Relaxed structures: amorphous Nb37Al35La28 oxide

A learned potential made each cell by melting and quenching, and DFT then relaxed it at 0 K.

A cell of the glass, with its volume free (Al13La10Nb13O67), relaxed in r2SCAN+rVV10:
103
Lattice="10.9587 0 0 0 10.9587 0 0 0 10.9587" pbc="T T T"
O 2.573 9.394 0.006
O 0.086 0.036 0.067
O 3.51 3.441 0.148
O 2.439 0.992 0.327
La 10.401 6.672 0.287
O 0.249 2.875 0.78
O 7.788 9.658 0.764
O 5.188 8.376 1.204
O 8.01 1.398 1.296
O 4.777 1.202 1.404
O 4.318 5.74 1.357
O 7.312 6.835 1.393
O 1.463 7.54 1.434
Nb 0.792 1.188 1.546
Al 6.366 1.969 1.701
Al 5.566 6.816 1.891
O 6.716 3.71 2.038
La 2.25 4.47 1.974
La 3.77 10.191 1.969
O 9.848 8.242 2.214
La 9.184 3.612 2.327
O 0.153 5.337 2.314
O 1.072 10.309 2.453
O 2.068 2.03 2.631
O 10.288 1.433 2.832
Al 8.425 7.251 2.756
Nb 0.792 8.459 2.821
La 8.462 10.713 2.874
O 6.547 1.111 3.473
O 8.932 5.762 3.458
O 5.672 6.544 3.601
O 2.625 8.478 3.655
O 7.726 8.397 3.867
O 3.389 3.572 4.045
O 3.886 0.643 4.076
Al 10.63 5.608 4.149
O 5.44 9.507 4.072
La 5.773 4.162 4.155
O 0.029 3.74 4.252
O 0.344 7.309 4.33
Al 2.733 1.904 4.374
O 1.244 0.992 4.811
O 7.989 3.371 4.77
O 2.299 5.782 4.808
Nb 10.72 1.989 4.915
Nb 6.135 7.918 4.874
Nb 5.44 0.248 5.031
O 9.142 0.99 5.046
Nb 2.344 7.625 5.369
Al 2.849 4.3 5.64
O 6.832 5.691 5.691
Al 7.708 1.813 5.814
O 4.269 7.608 5.752
O 5.802 2.122 5.851
O 9.902 5.379 5.899
O 1.328 9.138 5.997
O 7.213 10.899 6.014
O 2.899 2.388 6.208
O 4.471 4.497 6.347
Nb 8.303 4.672 6.393
O 6.899 8.251 6.536
O 4.63 10.556 6.604
O 10.867 2.32 6.805
O 1.695 4.331 6.994
O 1.299 6.973 7.077
O 8.136 2.901 7.187
Al 8.044 9.697 7.204
O 9.448 8.409 7.274
Al 0.318 8.471 7.289
Nb 4.768 2.83 7.526
Al 1.62 2.61 7.718
La 5.347 6.366 7.671
O 9.062 0.042 7.929
Al 10.212 1.31 8.136
O 7.946 5.686 8.066
Al 8.983 7.08 8.392
O 0.998 1.031 8.549
O 5.546 1.337 8.526
Nb 1.349 5.526 8.497
O 4.2 8.478 8.526
Nb 4.85 10.159 8.504
O 5.658 4.077 8.576
O 3.18 5.934 8.626
O 3.252 2.667 8.662
O 6.937 9.583 8.696
O 10.539 6.413 8.849
O 0.788 9.142 8.853
O 0.669 3.696 9.032
O 3.38 0.162 9.172
O 9.497 2.107 9.531
La 7.656 0.748 9.945
O 8.398 7.703 9.931
Nb 1.53 10.521 9.858
O 5.816 6.85 10.036
Al 10.406 3.388 10.241
O 5.488 10.175 10.439
Nb 4.111 1.896 10.536
O 1.442 5.73 10.501
La 6.799 4.728 10.611
La 3.361 7.213 10.623
Nb 6.747 8.577 10.662
O 6.061 2.436 10.789
O 9.222 4.532 10.956

A cell of the glass, with its volume free (Al12La9Nb13O64), relaxed in r2SCAN+rVV10:
98
Lattice="11.0135 0 0 0 11.0135 0 0 0 11.0135" pbc="T T T"
O 4.699 1.334 0.123
Nb 4.331 3.573 0.085
La 7.764 9.856 0.172
O 9.54 0.665 0.341
O 0.433 4.397 0.28
O 7.145 7.468 0.371
O 8.858 5.126 0.479
Al 1.217 2.872 0.665
O 0.076 7.281 0.818
O 5.775 4.261 0.954
La 2.185 6.308 1.017
O 2.785 3.231 1.306
O 4.449 7.007 1.318
O 8.228 2.696 1.432
Al 7.889 6.254 1.359
O 1.344 10.668 1.367
O 9.708 9.522 1.453
Al 5.107 0.731 1.764
Nb 10.702 0.32 1.856
O 6.794 0.307 1.974
O 0.252 2.239 2.021
O 3.94 10.453 2.081
Nb 10.64 8.15 2.361
O 4.94 2.294 2.534
O 9.059 6.942 2.526
La 9.76 4.186 2.595
O 1.666 8.304 2.557
Al 7.817 1.541 2.684
O 7.141 5.408 2.811
O 0.896 5.267 3.016
Nb 5.741 4.029 3.066
O 4.168 4.885 3.105
Nb 2.442 10.041 3.185
O 9.34 0.879 3.262
O 10.928 10.085 3.523
O 2.224 0.746 3.81
La 2.814 2.949 3.753
O 7.294 2.706 3.879
O 8.098 9.304 4.024
O 10.782 7.532 4.32
O 5.58 8.559 4.445
Al 9.29 10.537 4.488
Nb 0.809 6.075 4.723
La 7.642 7.028 4.659
O 2.591 6.65 4.846
O 3.133 9.354 4.781
O 5.162 3.308 4.894
O 9.748 5.127 4.864
Al 6.613 10.022 4.868
O 5.359 0.337 4.962
Al 6.34 1.854 5.191
O 7.788 0.491 5.27
O 1.393 4.029 5.254
Nb 4.187 7.618 5.412
O 5.392 6.198 5.505
O 1.216 0.229 6.159
O 9.627 10.092 6.332
O 7.042 9.062 6.417
La 3.602 0.181 6.591
O 3.223 2.685 6.712
O 7.616 5.102 6.651
O 0.448 5.7 6.717
Nb 9.419 4.866 6.764
O 0.85 8.318 6.832
O 6.43 2.2 6.948
O 9.547 3.081 6.926
O 9.157 7.168 6.885
Nb 2.013 4.026 7.058
La 5.44 4.352 7.186
O 3.857 8.031 7.183
Nb 8.566 8.888 7.433
Nb 0.542 10.21 7.439
La 8.352 1.164 7.552
O 3.239 5.377 7.567
Nb 0.134 7.156 8.144
O 0.908 3.334 8.334
O 10.571 0.621 8.416
O 2.078 10.224 8.439
O 4.605 0.294 8.641
Al 3.457 6.935 8.647
O 9.954 5.531 8.75
O 10.263 8.733 8.76
O 7.901 9.875 8.843
O 1.629 6.737 9.074
Al 0.155 2.034 9.227
O 5.188 6.591 9.164
O 5.056 3.128 9.344
Al 5.536 1.435 9.528
O 9.677 2.923 9.841
O 7.275 1.366 9.872
O 3.357 8.073 10.138
Al 10.024 4.665 10.29
O 1.343 1.678 10.432
O 3.421 4.996 10.456
La 3.148 10.437 10.477
Nb 5.217 7.611 10.817
Al 8.544 2.05 10.878
O 5.459 9.503 10.883

A cell of the glass, with its volume free (Al12La11Nb13O67), relaxed in r2SCAN+rVV10:
103
Lattice="11.1688 0 0 0 11.1688 0 0 0 11.1688" pbc="T T T"
O 3.897 11.16 0.032
O 9.762 4.566 0.119
O 2.707 2.84 0.153
Nb 3.939 4.313 0.176
O 4.626 8.044 0.214
O 9.033 0.767 0.257
La 6.569 1.404 0.347
O 11.098 7.644 0.266
O 6.531 10.177 0.437
O 5.495 5.332 0.734
O 11.152 10.331 0.698
Nb 1.974 11.08 0.741
O 2.129 9.181 1.06
La 8.964 6.578 1.174
O 2.651 5.315 1.329
La 0.76 3.548 1.41
Al 5.37 6.938 1.381
O 0.709 1.234 1.611
O 6.896 7.781 1.734
Nb 10.018 0.538 1.788
O 5.019 2.323 1.839
Nb 0.283 8.745 2.091
O 9.814 2.55 2.292
Nb 6.85 9.697 2.266
O 3.016 0.284 2.354
O 9.667 9.834 2.488
O 7.796 0.199 2.578
O 4.311 6.77 2.777
O 7.841 5.368 2.897
O 10.261 7.453 2.887
O 5.23 10.033 2.922
O 1.684 7.524 3.018
Al 2.448 5.907 3.081
Nb 3.934 1.705 3.236
O 2.666 2.933 3.285
O 0.92 4.965 3.332
O 0.914 9.895 3.461
La 3.264 9.124 3.801
O 10.034 0.685 3.917
Al 9.697 2.415 4.047
O 7.696 9.142 4.01
Al 8.867 10.508 4.129
Al 4.85 6.196 4.386
O 5.429 1.999 4.61
Nb 7.874 5.043 4.631
O 8.139 2.995 4.687
O 3.224 5.656 4.744
O 3.281 0.397 4.84
Al 0.287 4.484 4.879
O 9.814 5.162 4.91
O 11.155 2.773 4.98
O 5.993 4.995 4.96
O 5.339 7.749 4.96
La 10.6 7.569 5.23
Al 6.926 8.271 5.293
La 0.784 0.343 5.448
O 7.968 0.345 5.41
O 9.809 9.798 5.549
O 7.925 6.828 5.605
Nb 6.818 1.74 5.769
O 1.172 9.038 6.199
O 0.886 5.417 6.275
O 3.887 9.323 6.335
Al 4.005 11.093 6.339
O 5.636 0.382 6.796
O 7.249 9.221 6.75
Al 8.793 10.126 6.962
O 7.239 2.903 7.193
La 3.249 4.966 7.157
O 2.682 0.049 7.491
O 11.022 0.991 7.462
O 9.954 6.839 7.563
Nb 2.454 9.009 7.571
O 4.705 3.089 7.665
Al 11.043 5.464 7.697
O 10.248 3.938 7.908
O 2.722 7.214 7.882
O 1.86 3.159 7.951
O 8.17 0.107 8.147
Al 0.236 2.58 8.085
O 5.612 5.495 8.147
Al 6.523 10.652 8.142
La 7.377 7.156 8.223
O 9.599 9.183 8.306
Nb 6.199 3.777 8.598
O 8.007 4.954 8.894
O 6.136 9.099 9.021
O 0.853 8.91 9.143
La 3.373 1.622 9.205
O 0.456 6.109 9.245
Nb 10.494 7.743 9.319
O 5.588 0.319 9.44
O 3.396 9.273 9.376
La 10.392 11.158 9.544
Nb 9.24 3.721 9.733
O 10.712 2.425 9.763
O 7.722 2.672 9.886
O 3.379 5.216 9.869
O 8.785 7.423 10.13
O 1.533 0.474 10.183
O 5.228 3.163 10.22
Nb 4.92 9.713 10.4
La 2.333 7.324 10.532

A cell of the glass, with its volume free (Al12La9Nb13O64), relaxed in r2SCAN+rVV10:
98
Lattice="11.0824 0 0 0 11.0824 0 0 0 11.0824" pbc="T T T"
O 5.713 1.407 0.066
O 2.844 7.385 0.123
O 3.146 2.192 0.151
O 6.051 7.195 0.171
Nb 1.501 2.978 0.312
O 0.401 1.439 0.383
O 8.04 5.143 0.377
O 8.427 0.581 0.454
O 8.994 7.819 0.749
Al 5.966 8.888 0.74
O 4.387 9.574 0.792
O 4.96 3.932 0.851
O 2.228 4.8 0.951
O 1.736 10.128 1.142
Nb 7.684 6.605 1.4
Al 0.525 0.179 1.555
La 4.109 6.084 1.693
O 0.311 6.508 1.717
O 10.131 10.317 1.783
Al 8.775 0.39 2.133
O 0.462 3.496 2.082
O 6.797 8.533 2.211
La 4.88 1.658 2.263
Al 1.117 5.116 2.308
O 6.264 5.769 2.562
La 10.479 8.165 2.933
O 7.221 0.103 3.016
O 1.008 0.917 3.088
O 8.711 6.435 3.139
O 9.572 1.537 3.173
O 6.387 2.94 3.352
Al 10.982 2.576 3.475
O 3.294 2.787 3.502
Al 7.028 9.511 3.606
O 3.811 0.039 3.731
O 2.179 5.353 3.662
Al 6.176 4.596 3.83
O 4.034 7.386 3.803
O 1.311 9.316 3.967
O 9.817 3.92 4.131
O 8.617 9.257 4.31
Nb 1.981 10.91 4.329
O 4.678 4.8 4.73
La 7.931 2.005 4.839
O 1.046 2.779 4.849
Nb 2.897 3.994 4.805
Nb 9.183 5.508 4.806
O 10.852 6.559 4.821
O 5.775 9.29 4.823
O 7.359 4.721 5.146
Al 4.787 10.685 5.151
Nb 4.065 7.929 5.488
O 5.574 1.042 5.685
O 3.425 9.825 5.876
O 1.338 0.361 6.035
O 8.433 7.281 6.045
O 2.294 7.576 6.142
Al 0.912 6.484 6.191
Nb 8.774 9.318 6.248
Al 0.599 1.967 6.328
O 1.584 4.879 6.271
O 10.513 9.559 6.307
O 9.929 1.974 6.439
O 8.021 11.028 6.508
O 3.591 3.544 6.636
O 9.558 5.075 6.714
O 5.086 6.993 6.78
O 7.331 2.44 7.136
La 5.794 4.438 7.151
Nb 6.125 0.758 7.546
O 11.048 7.238 7.537
O 5.716 10.032 7.627
La 1.463 9.425 7.662
O 1.252 2.58 7.782
Nb 9.241 6.59 7.783
Nb 2.265 4.159 8.043
Nb 9.101 1.733 8.168
O 8.532 8.546 8.232
O 2.04 5.935 8.539
O 7.375 5.907 8.459
O 4.957 1.69 8.577
La 6.117 8.044 8.742
O 10.202 0.371 8.774
O 7.551 0.701 8.989
O 3.945 4.135 9.105
O 9.137 3.212 9.241
O 3.268 9.522 9.172
O 9.643 5.833 9.496
O 6.575 3.776 9.593
Al 8.171 4.686 9.734
O 1.094 3.894 9.86
O 0.748 8.859 9.97
Nb 5.014 3.074 10.312
La 9.567 9.755 10.339
La 0.734 6.374 10.387
O 6.821 9.728 10.543
Al 6.995 0.407 10.617
Nb 2.749 9.204 10.93

A cell of the glass, with its volume free (Al13La10Nb13O67), relaxed in r2SCAN+rVV10:
103
Lattice="11.1861 0 0 0 11.1861 0 0 0 11.1861" pbc="T T T"
O 2.001 1.234 0.086
O 9.958 5.395 0.155
O 5.211 9.884 0.325
Al 10.362 7.043 0.708
O 9.7 0.612 0.914
O 7.312 4.731 0.915
O 7.908 9.469 0.868
Nb 1.803 2.967 0.958
La 4.827 4.673 0.993
Al 2.232 6.668 1.218
O 3.661 2.673 1.268
O 2.347 4.908 1.288
O 0.656 7.254 1.559
O 8.825 7.018 1.738
O 10.217 9.247 1.805
Nb 8.609 5.042 2.153
O 3.231 7.854 2.188
O 9.536 3.308 2.305
O 0.902 2.685 2.525
Al 8.545 8.747 2.546
Nb 9.047 1.023 2.577
O 7.442 1.903 2.772
O 5.352 6.303 2.751
La 1.158 9.365 2.774
O 2.433 0.167 3.049
O 6.723 8.651 3.12
O 5.338 3.813 3.178
Nb 4.878 8.186 3.236
O 8.505 10.549 3.249
O 10.394 5.367 3.597
O 7.634 5.05 3.672
O 5.331 0.883 3.799
Al 6.139 2.432 3.797
Nb 10.766 3.391 3.845
O 10.341 1.326 3.961
O 9.432 7.996 4.133
O 4.351 9.742 4.121
Nb 3.531 0.531 4.437
Nb 5.586 5.326 4.418
O 1.146 7.57 4.507
O 1.074 3.898 4.889
Nb 10.689 6.883 4.873
O 0.406 10.217 4.884
O 3.294 2.291 4.957
O 4.871 7.357 4.953
La 6.813 10.397 4.975
O 3.924 4.97 5.172
O 6.518 3.09 5.409
O 9.817 3.264 5.473
Al 2.698 3.811 5.499
O 6.64 5.936 5.908
Nb 10.661 0.214 5.958
O 2.85 10.976 6.083
O 8.844 10.963 6.137
O 10.75 5.416 6.312
O 7.089 8.654 6.431
O 5.3 0.782 6.506
Al 5.747 7.499 6.558
Al 0.139 3.588 6.701
La 1.776 8.842 6.712
O 0.292 1.744 6.757
O 10.775 7.771 6.787
Al 5.871 2.383 6.882
La 8.243 4.468 6.864
O 4.567 9.113 7.122
O 1.996 3.76 7.159
O 11.101 10.431 7.536
O 4.879 3.635 7.631
Nb 4.163 10.862 7.709
La 8.879 9.034 7.827
Al 10.641 6.278 7.862
O 7.273 2.202 7.986
O 5.234 6.63 7.976
O 2.443 7.261 8.126
O 10.332 3.86 8.2
O 8.938 6.504 8.23
Al 3.27 3.328 8.29
O 3.278 1.625 8.717
O 2.651 10.247 8.705
Al 5.233 5.099 8.886
O 7.012 4.598 8.979
O 5.396 10.834 9.114
La 0.99 0.88 9.161
O 0.402 5.778 9.26
O 3.371 4.738 9.352
Al 2.129 6.063 9.352
O 6.911 8.642 9.52
La 4.334 8.171 9.575
O 8.825 10.526 9.729
Nb 7.285 2.68 9.821
Al 10.525 4.253 9.987
O 8.977 3.18 10.296
La 7.756 6.477 10.313
O 5.498 3.104 10.432
O 5.432 6.155 10.443
O 9.876 8.094 10.543
O 0.733 3.319 10.556
Nb 6.866 10.173 10.669
O 0.474 10.3 10.663
O 6.941 0.965 10.772
O 2.655 6.992 10.758
La 4.306 1.01 11.022
Nb 9.972 9.972 11.168

A cell of the glass, with its volume free (Al11La10Nb13O64), relaxed in r2SCAN+rVV10:
98
Lattice="10.9286 0 0 0 10.9286 0 0 0 10.9286" pbc="T T T"
O 10.171 8.887 0.092
O 4.287 8.163 0.238
O 10.454 3.417 0.372
Al 6.375 10.19 0.639
O 10.709 6.317 0.685
O 1.937 9.776 0.872
Nb 0.759 7.949 1.003
O 8.244 4.834 1.053
Al 3.236 5.465 1.187
O 1.425 1.414 1.3
La 9.593 0.13 1.513
O 4.919 6.073 1.461
O 2.372 6.973 1.522
Al 2.858 2.426 1.611
Nb 10.116 4.737 1.586
O 8.166 7.921 1.61
O 7.256 0.388 1.685
O 5.887 9.195 2.059
O 3.054 4.058 2.186
Nb 4.233 8.009 2.336
Al 2.249 10.895 2.301
O 3.624 1.157 2.549
O 0.245 8.573 2.601
La 6.71 5.197 2.844
O 0.5 4.708 2.893
O 3.345 9.489 2.959
O 9.707 1.749 3.333
O 6.812 2.885 3.349
Nb 7.513 8.418 3.303
La 5.731 0.705 3.439
O 9.004 4.458 3.4
O 0.885 10.919 3.477
O 3.433 6.814 3.699
O 5.676 7.507 3.71
O 9.135 9.641 3.715
Al -0.001 9.491 4.118
O 8.1 6.938 4.181
Nb 8.502 2.953 4.353
La 2.085 4.948 4.439
Al 0.151 1.412 4.516
O 6.885 9.866 4.582
O 1.764 2.234 4.729
O 0.332 8.132 5.148
O 7.611 1.259 5.246
Al 4.424 7.101 5.16
O 5.156 5.504 5.459
O 10.379 10.886 5.453
O 10.144 2.702 5.595
Nb 8.525 10.45 5.584
O 7.536 4.1 5.678
O 4.281 0.723 5.846
O 5.025 8.557 6.097
O 2.844 6.986 6.166
O 0.525 5.046 6.29
Nb 2.8 2.082 6.352
O 3.156 3.879 6.4
La 9.642 6.704 6.414
Al 1.554 8.207 6.364
O 8.557 8.814 6.406
O 2.259 9.823 6.427
Nb 6.346 5.159 6.9
Nb 4.054 9.872 6.932
O 7.368 6.615 7.124
La 6.369 1.702 7.206
O 1.344 1.789 7.369
Nb 10.659 3.61 7.378
O 8.096 0.044 7.593
O 0.602 7.657 7.74
O 9.355 4.735 7.977
O 4.079 2.096 8.095
O 6.653 3.77 8.116
O 5.342 10.651 8.117
La 2.422 5.748 8.24
La 6.969 8.685 8.241
O 9.725 2.136 8.296
O 5.03 5.934 8.336
O 3.683 8.666 8.494
Al 9.349 0.457 8.784
O 1.028 3.901 8.768
O 10.77 10.395 8.811
O 9.151 7.882 9.028
Al 10.797 8.656 9.123
O 2.832 0.149 9.428
O 6.343 1.681 9.727
Nb 4.518 1.35 9.779
La 0.958 1.721 9.886
La 8.178 3.38 10.047
O 1.508 8.174 9.991
O 6.934 7.031 10.238
Nb 3.124 9.335 10.219
Nb 5.368 5.965 10.279
O 3.362 5.474 10.372
O 7.503 9.575 10.401
O 9.269 1.069 10.456
O 6.017 4.367 10.643
Al 8.47 8.075 10.745
O 3.523 2.469 10.886
O 4.779 10.642 10.908
